Relaxed structures from a DFT study of N(CH3)2 adsorbed on Mo/N-terminated β-Mo2N(001)

They can include metastable forms and reference structures, such as a clean host or a free molecule. Learned potentials proposed many of the starting structures, and made any amorphous part.

A slab (C2H6Mo72N37), relaxed in rev-vdW-DF2 with the first 72 atoms held:
117
Lattice="12.0037 0 0 -3.0009 9.0027 0 0 0 27.5" pbc="T T F"
Mo 1.511 1.5 6
Mo 7.512 1.5 6
Mo -1.49 4.501 6
Mo 4.511 4.501 6
Mo 1.51 7.502 6
Mo 7.512 7.502 6
N 0.01 0 6.094
N 6.012 0 6.094
N 3.011 3.001 6.094
N 9.013 3.001 6.094
N 0.01 6.002 6.094
N 6.012 6.002 6.094
Mo 4.511 1.5 6.189
Mo 10.513 1.5 6.189
Mo 1.511 4.501 6.189
Mo 7.512 4.501 6.189
Mo -1.49 7.502 6.189
Mo 4.511 7.502 6.189
Mo 3.011 0 7.997
Mo 9.013 0 7.997
Mo 0.01 3.001 7.997
Mo 6.012 3.001 7.997
Mo 3.011 6.002 7.997
Mo 9.013 6.002 7.997
N 1.511 1.5 8.091
N 7.512 1.5 8.091
N -1.49 4.501 8.091
N 4.511 4.501 8.091
N 1.51 7.502 8.091
N 7.512 7.502 8.091
Mo 0.01 0 8.185
Mo 6.012 0 8.185
Mo 3.011 3.001 8.185
Mo 9.013 3.001 8.185
Mo 0.01 6.002 8.185
Mo 6.012 6.002 8.185
Mo 4.511 1.5 9.993
Mo 10.513 1.5 9.993
Mo 1.511 4.501 9.993
Mo 7.512 4.501 9.993
Mo -1.49 7.502 9.993
Mo 4.511 7.502 9.993
N 3.011 0 10.088
N 9.013 0 10.088
N 0.01 3.001 10.088
N 6.012 3.001 10.088
N 3.011 6.002 10.088
N 9.013 6.002 10.088
Mo 1.511 1.5 10.182
Mo 7.512 1.5 10.182
Mo -1.49 4.501 10.182
Mo 4.511 4.501 10.182
Mo 1.51 7.502 10.182
Mo 7.512 7.502 10.182
Mo 0.01 0 11.99
Mo 6.012 0 11.99
Mo 3.011 3.001 11.99
Mo 9.013 3.001 11.99
Mo 0.01 6.002 11.99
Mo 6.012 6.002 11.99
N 4.511 1.5 12.084
N 10.513 1.5 12.084
N 1.511 4.501 12.084
N 7.512 4.501 12.084
N -1.49 7.502 12.084
N 4.511 7.502 12.084
Mo 3.011 0 12.178
Mo 9.013 0 12.178
Mo 0.01 3.001 12.178
Mo 6.012 3.001 12.178
Mo 3.011 6.002 12.178
Mo 9.013 6.002 12.178
N 6.011 0.003 14.046
N 0.008 5.992 14.049
N 0.013 0.008 14.05
N 3.013 2.999 14.068
N 9.01 3.004 14.074
N 6.012 6.003 14.059
Mo 1.507 7.5 14.077
Mo 7.513 7.501 14.149
Mo 1.526 1.497 14.172
Mo 7.517 1.492 14.166
Mo -1.459 4.51 14.195
Mo 4.528 4.48 14.161
Mo 4.525 1.515 14.255
Mo 10.52 1.522 14.264
Mo 1.489 4.506 14.277
Mo 7.513 4.511 14.266
Mo -1.493 7.517 14.261
Mo 4.504 7.503 14.253
Mo 6.057 0.052 16.043
Mo 11.97 0.053 16.041
Mo 0.003 3.005 16.013
Mo 6.012 2.991 15.98
Mo 3.029 5.973 15.962
Mo 8.975 5.978 15.959
Mo 6.001 8.997 15.977
Mo 2.996 3.014 16.062
Mo 9.016 3.018 16.07
Mo 5.975 6.021 16.055
Mo -0.067 6.118 16.133
N 1.614 7.49 16.144
Mo -0.04 8.881 16.055
N 1.509 1.502 16.338
N 7.543 1.527 16.349
N 4.529 4.476 16.337
N 7.5 7.506 16.303
N -1.49 4.515 16.359
N -0.34 7.535 17.86
H -2.474 7.564 17.915
H 1.717 7.502 18.445
C -1.603 7.594 18.602
C 0.719 7.55 18.892
H -1.675 8.519 19.205
H -1.706 6.733 19.29
H 0.652 8.473 19.498
H 0.602 6.684 19.572

A slab (C2H6Mo72N37), relaxed in rev-vdW-DF2 with the first 72 atoms held:
117
Lattice="12.0037 0 0 -3.0009 9.0027 0 0 0 27.5" pbc="T T F"
Mo 1.511 1.5 6
Mo 7.512 1.5 6
Mo -1.49 4.501 6
Mo 4.511 4.501 6
Mo 1.51 7.502 6
Mo 7.512 7.502 6
N 0.01 0 6.094
N 6.012 0 6.094
N 3.011 3.001 6.094
N 9.013 3.001 6.094
N 0.01 6.002 6.094
N 6.012 6.002 6.094
Mo 4.511 1.5 6.189
Mo 10.513 1.5 6.189
Mo 1.511 4.501 6.189
Mo 7.512 4.501 6.189
Mo -1.49 7.502 6.189
Mo 4.511 7.502 6.189
Mo 3.011 0 7.997
Mo 9.013 0 7.997
Mo 0.01 3.001 7.997
Mo 6.012 3.001 7.997
Mo 3.011 6.002 7.997
Mo 9.013 6.002 7.997
N 1.511 1.5 8.091
N 7.512 1.5 8.091
N -1.49 4.501 8.091
N 4.511 4.501 8.091
N 1.51 7.502 8.091
N 7.512 7.502 8.091
Mo 0.01 0 8.185
Mo 6.012 0 8.185
Mo 3.011 3.001 8.185
Mo 9.013 3.001 8.185
Mo 0.01 6.002 8.185
Mo 6.012 6.002 8.185
Mo 4.511 1.5 9.993
Mo 10.513 1.5 9.993
Mo 1.511 4.501 9.993
Mo 7.512 4.501 9.993
Mo -1.49 7.502 9.993
Mo 4.511 7.502 9.993
N 3.011 0 10.088
N 9.013 0 10.088
N 0.01 3.001 10.088
N 6.012 3.001 10.088
N 3.011 6.002 10.088
N 9.013 6.002 10.088
Mo 1.511 1.5 10.182
Mo 7.512 1.5 10.182
Mo -1.49 4.501 10.182
Mo 4.511 4.501 10.182
Mo 1.51 7.502 10.182
Mo 7.512 7.502 10.182
Mo 0.01 0 11.99
Mo 6.012 0 11.99
Mo 3.011 3.001 11.99
Mo 9.013 3.001 11.99
Mo 0.01 6.002 11.99
Mo 6.012 6.002 11.99
N 4.511 1.5 12.084
N 10.513 1.5 12.084
N 1.511 4.501 12.084
N 7.512 4.501 12.084
N -1.49 7.502 12.084
N 4.511 7.502 12.084
Mo 3.011 0 12.178
Mo 9.013 0 12.178
Mo 0.01 3.001 12.178
Mo 6.012 3.001 12.178
Mo 3.011 6.002 12.178
Mo 9.013 6.002 12.178
N 0.006 6.004 14.033
N 0.006 0.008 14.064
N 3.011 3.002 14.057
N 9.011 3.002 14.058
N 6.011 6.001 14.065
N 3.014 8.998 14.058
Mo 1.504 1.509 14.164
Mo 7.513 1.499 14.16
Mo -1.473 4.52 14.153
Mo 4.506 4.504 14.164
Mo 1.493 7.485 14.151
Mo 7.506 7.51 14.161
Mo 4.507 1.488 14.258
Mo 10.514 1.503 14.267
Mo 1.507 4.506 14.276
Mo 7.524 4.509 14.258
Mo -1.484 7.496 14.26
Mo 4.512 7.498 14.264
Mo 3.016 0.009 15.97
Mo 0.007 2.987 15.983
Mo 3.032 2.977 16.048
Mo 6.011 3.007 15.976
Mo 3.027 6.009 15.984
Mo 8.998 5.994 15.972
Mo 6.01 8.999 15.975
Mo 6.027 0.031 16.054
Mo 8.986 2.982 16.053
Mo 6.036 5.999 16.06
Mo -2.986 8.977 16.056
Mo 0.052 5.957 16.169
N 1.509 1.491 16.328
N 7.513 1.499 16.339
N 4.522 4.498 16.322
N 10.478 4.5 16.268
N 1.514 7.534 16.266
N 7.51 7.506 16.34
H 0.38 3.403 18.167
N 0.452 5.559 18.15
H 2.607 5.636 18.172
H -1.113 4.253 18.703
C -0.018 4.327 18.723
C 1.681 6.033 18.724
H 1.752 7.128 18.703
H 0.335 4.183 19.759
H 1.823 5.683 19.762

A slab (C2H6Mo72N37), relaxed in rev-vdW-DF2 with the first 72 atoms held:
117
Lattice="12.0037 0 0 -3.0009 9.0027 0 0 0 27.5" pbc="T T F"
Mo 1.511 1.5 6
Mo 7.512 1.5 6
Mo -1.49 4.501 6
Mo 4.511 4.501 6
Mo 1.51 7.502 6
Mo 7.512 7.502 6
N 0.01 0 6.094
N 6.012 0 6.094
N 3.011 3.001 6.094
N 9.013 3.001 6.094
N 0.01 6.002 6.094
N 6.012 6.002 6.094
Mo 4.511 1.5 6.189
Mo 10.513 1.5 6.189
Mo 1.511 4.501 6.189
Mo 7.512 4.501 6.189
Mo -1.49 7.502 6.189
Mo 4.511 7.502 6.189
Mo 3.011 0 7.997
Mo 9.013 0 7.997
Mo 0.01 3.001 7.997
Mo 6.012 3.001 7.997
Mo 3.011 6.002 7.997
Mo 9.013 6.002 7.997
N 1.511 1.5 8.091
N 7.512 1.5 8.091
N -1.49 4.501 8.091
N 4.511 4.501 8.091
N 1.51 7.502 8.091
N 7.512 7.502 8.091
Mo 0.01 0 8.185
Mo 6.012 0 8.185
Mo 3.011 3.001 8.185
Mo 9.013 3.001 8.185
Mo 0.01 6.002 8.185
Mo 6.012 6.002 8.185
Mo 4.511 1.5 9.993
Mo 10.513 1.5 9.993
Mo 1.511 4.501 9.993
Mo 7.512 4.501 9.993
Mo -1.49 7.502 9.993
Mo 4.511 7.502 9.993
N 3.011 0 10.088
N 9.013 0 10.088
N 0.01 3.001 10.088
N 6.012 3.001 10.088
N 3.011 6.002 10.088
N 9.013 6.002 10.088
Mo 1.511 1.5 10.182
Mo 7.512 1.5 10.182
Mo -1.49 4.501 10.182
Mo 4.511 4.501 10.182
Mo 1.51 7.502 10.182
Mo 7.512 7.502 10.182
Mo 0.01 0 11.99
Mo 6.012 0 11.99
Mo 3.011 3.001 11.99
Mo 9.013 3.001 11.99
Mo 0.01 6.002 11.99
Mo 6.012 6.002 11.99
N 4.511 1.5 12.084
N 10.513 1.5 12.084
N 1.511 4.501 12.084
N 7.512 4.501 12.084
N -1.49 7.502 12.084
N 4.511 7.502 12.084
Mo 3.011 0 12.178
Mo 9.013 0 12.178
Mo 0.01 3.001 12.178
Mo 6.012 3.001 12.178
Mo 3.011 6.002 12.178
Mo 9.013 6.002 12.178
N 0.012 0.001 14.035
N 6.012 0 14.066
Mo 1.499 1.482 14.131
N 3.017 3.002 14.055
N 9.012 3.002 14.062
N 0.011 5.999 14.063
N 6.008 6.004 14.055
Mo 7.526 7.52 14.134
Mo 7.52 1.496 14.17
Mo -1.49 4.5 14.165
Mo 4.512 4.501 14.162
Mo 1.507 7.501 14.166
Mo 4.498 1.49 14.26
Mo 10.516 1.488 14.27
Mo 1.503 4.494 14.263
Mo 7.519 4.511 14.261
Mo -1.495 7.516 14.266
Mo 4.52 7.512 14.262
Mo 3.031 0.016 15.973
Mo 0.023 3.02 15.964
Mo 6.016 2.995 15.976
Mo 3.008 6.008 15.976
Mo 9.007 5.992 15.966
Mo 5.991 8.987 15.977
Mo 6.002 0 16.061
Mo 3.023 3.028 16.053
Mo 9.001 3.011 16.056
Mo 0.007 6.005 16.057
Mo 5.992 5.968 16.052
Mo 11.985 0.015 16.196
N 1.528 1.515 16.246
N 7.491 7.47 16.245
N 7.507 1.498 16.335
N -1.49 4.5 16.338
N 4.508 4.497 16.335
N 1.51 7.499 16.334
N 11.855 0.139 18.194
H 6.805 8.583 18.32
H 1.877 0.652 18.541
C 7.631 8.963 18.952
C 0.943 0.474 19.093
H 10.299 0.916 19.403
H 0.715 1.385 19.682
H 7.768 8.232 19.774
H -1.88 8.653 19.812

A slab (C2H6Mo72N37), relaxed in rev-vdW-DF2 with the first 72 atoms held:
117
Lattice="12.0037 0 0 -3.0009 9.0027 0 0 0 27.5" pbc="T T F"
Mo 1.511 1.5 6
Mo 7.512 1.5 6
Mo -1.49 4.501 6
Mo 4.511 4.501 6
Mo 1.51 7.502 6
Mo 7.512 7.502 6
N 0.01 0 6.094
N 6.012 0 6.094
N 3.011 3.001 6.094
N 9.013 3.001 6.094
N 0.01 6.002 6.094
N 6.012 6.002 6.094
Mo 4.511 1.5 6.189
Mo 10.513 1.5 6.189
Mo 1.511 4.501 6.189
Mo 7.512 4.501 6.189
Mo -1.49 7.502 6.189
Mo 4.511 7.502 6.189
Mo 3.011 0 7.997
Mo 9.013 0 7.997
Mo 0.01 3.001 7.997
Mo 6.012 3.001 7.997
Mo 3.011 6.002 7.997
Mo 9.013 6.002 7.997
N 1.511 1.5 8.091
N 7.512 1.5 8.091
N -1.49 4.501 8.091
N 4.511 4.501 8.091
N 1.51 7.502 8.091
N 7.512 7.502 8.091
Mo 0.01 0 8.185
Mo 6.012 0 8.185
Mo 3.011 3.001 8.185
Mo 9.013 3.001 8.185
Mo 0.01 6.002 8.185
Mo 6.012 6.002 8.185
Mo 4.511 1.5 9.993
Mo 10.513 1.5 9.993
Mo 1.511 4.501 9.993
Mo 7.512 4.501 9.993
Mo -1.49 7.502 9.993
Mo 4.511 7.502 9.993
N 3.011 0 10.088
N 9.013 0 10.088
N 0.01 3.001 10.088
N 6.012 3.001 10.088
N 3.011 6.002 10.088
N 9.013 6.002 10.088
Mo 1.511 1.5 10.182
Mo 7.512 1.5 10.182
Mo -1.49 4.501 10.182
Mo 4.511 4.501 10.182
Mo 1.51 7.502 10.182
Mo 7.512 7.502 10.182
Mo 0.01 0 11.99
Mo 6.012 0 11.99
Mo 3.011 3.001 11.99
Mo 9.013 3.001 11.99
Mo 0.01 6.002 11.99
Mo 6.012 6.002 11.99
N 4.511 1.5 12.084
N 10.513 1.5 12.084
N 1.511 4.501 12.084
N 7.512 4.501 12.084
N -1.49 7.502 12.084
N 4.511 7.502 12.084
Mo 3.011 0 12.178
Mo 9.013 0 12.178
Mo 0.01 3.001 12.178
Mo 6.012 3.001 12.178
Mo 3.011 6.002 12.178
Mo 9.013 6.002 12.178
N 3.008 3.007 14.049
N 6.015 6.008 14.05
N 0.012 0.004 14.065
N 9.011 2.998 14.062
Mo 4.51 4.512 14.124
N 0.008 5.998 14.053
Mo 1.511 7.5 14.144
N 3.01 8.999 14.055
Mo 1.516 1.504 14.167
Mo 7.514 1.496 14.159
Mo -1.489 4.496 14.156
Mo 7.511 7.506 14.158
Mo 4.507 1.501 14.267
Mo 10.514 1.503 14.268
Mo 1.503 4.496 14.268
Mo 7.506 4.494 14.263
Mo -1.485 7.514 14.264
Mo 4.526 7.521 14.258
Mo 3.001 0.001 15.992
Mo 6.012 0.026 16.049
Mo -0.002 3.004 15.979
Mo 6.023 2.983 15.981
Mo -0.022 6.025 16.046
Mo 6.033 6.004 16.046
Mo 9.01 5.999 15.978
Mo 6.011 8.991 15.982
Mo 3.009 2.988 16.055
Mo 9.002 3.017 16.06
Mo 2.991 5.965 16.131
Mo -2.987 8.997 16.064
N 4.563 4.468 16.24
N 1.498 1.511 16.335
N 7.533 1.488 16.335
N -1.495 4.508 16.331
N 1.486 7.534 16.279
N 7.522 7.501 16.333
N 2.872 5.768 18.133
H 3.425 3.713 18.258
H 2.717 7.829 18.572
C 2.845 4.491 18.812
H 1.812 4.113 18.957
C 2.592 6.851 19.059
H 1.556 6.799 19.454
H 3.327 4.552 19.808
H 3.284 6.811 19.922

A slab (C2H6Mo72N37), relaxed in rev-vdW-DF2 with the first 72 atoms held:
117
Lattice="12.0037 0 0 -3.0009 9.0027 0 0 0 27.5" pbc="T T F"
Mo 1.511 1.5 6
Mo 7.512 1.5 6
Mo -1.49 4.501 6
Mo 4.511 4.501 6
Mo 1.51 7.502 6
Mo 7.512 7.502 6
N 0.01 0 6.094
N 6.012 0 6.094
N 3.011 3.001 6.094
N 9.013 3.001 6.094
N 0.01 6.002 6.094
N 6.012 6.002 6.094
Mo 4.511 1.5 6.189
Mo 10.513 1.5 6.189
Mo 1.511 4.501 6.189
Mo 7.512 4.501 6.189
Mo -1.49 7.502 6.189
Mo 4.511 7.502 6.189
Mo 3.011 0 7.997
Mo 9.013 0 7.997
Mo 0.01 3.001 7.997
Mo 6.012 3.001 7.997
Mo 3.011 6.002 7.997
Mo 9.013 6.002 7.997
N 1.511 1.5 8.091
N 7.512 1.5 8.091
N -1.49 4.501 8.091
N 4.511 4.501 8.091
N 1.51 7.502 8.091
N 7.512 7.502 8.091
Mo 0.01 0 8.185
Mo 6.012 0 8.185
Mo 3.011 3.001 8.185
Mo 9.013 3.001 8.185
Mo 0.01 6.002 8.185
Mo 6.012 6.002 8.185
Mo 4.511 1.5 9.993
Mo 10.513 1.5 9.993
Mo 1.511 4.501 9.993
Mo 7.512 4.501 9.993
Mo -1.49 7.502 9.993
Mo 4.511 7.502 9.993
N 3.011 0 10.088
N 9.013 0 10.088
N 0.01 3.001 10.088
N 6.012 3.001 10.088
N 3.011 6.002 10.088
N 9.013 6.002 10.088
Mo 1.511 1.5 10.182
Mo 7.512 1.5 10.182
Mo -1.49 4.501 10.182
Mo 4.511 4.501 10.182
Mo 1.51 7.502 10.182
Mo 7.512 7.502 10.182
Mo 0.01 0 11.99
Mo 6.012 0 11.99
Mo 3.011 3.001 11.99
Mo 9.013 3.001 11.99
Mo 0.01 6.002 11.99
Mo 6.012 6.002 11.99
N 4.511 1.5 12.084
N 10.513 1.5 12.084
N 1.511 4.501 12.084
N 7.512 4.501 12.084
N -1.49 7.502 12.084
N 4.511 7.502 12.084
Mo 3.011 0 12.178
Mo 9.013 0 12.178
Mo 0.01 3.001 12.178
Mo 6.012 3.001 12.178
Mo 3.011 6.002 12.178
Mo 9.013 6.002 12.178
N 6.012 0 14.034
N 0.01 0 14.062
Mo 7.496 1.489 14.13
N 3.009 3.003 14.065
N 9.016 3.002 14.055
N 0.006 6.001 14.055
N 6.013 5.999 14.065
Mo 1.527 7.514 14.13
Mo 1.512 1.5 14.163
Mo -1.49 4.501 14.162
Mo 4.511 4.501 14.174
Mo 7.51 7.502 14.163
Mo 4.523 1.494 14.269
Mo 10.505 1.491 14.259
Mo 1.518 4.511 14.263
Mo 7.505 4.492 14.263
Mo -1.482 7.512 14.259
Mo 4.5 7.509 14.269
Mo 9.03 0.016 15.967
Mo 0.012 2.992 15.976
Mo 6.022 3.02 15.97
Mo 3.001 5.983 15.97
Mo 9.011 6.011 15.976
Mo -0.007 8.987 15.967
Mo 0.01 0 16.059
Mo 3.008 3.001 16.058
Mo 9.039 3.024 16.052
Mo -0.015 5.979 16.052
Mo 6.014 6.002 16.058
Mo 6.011 0.001 16.195
N 7.535 1.522 16.242
N 1.489 7.481 16.242
N 1.511 1.498 16.331
N -1.49 4.502 16.335
N 4.511 4.501 16.345
N 7.512 7.504 16.331
N 6.008 0.005 18.2
H 6.505 2.055 18.428
H 2.51 6.959 18.435
C 6.251 1.169 19.032
C 2.763 7.846 19.037
H 5.353 1.416 19.633
H 3.66 7.603 19.64
H 7.087 0.994 19.738
H 1.926 8.025 19.74
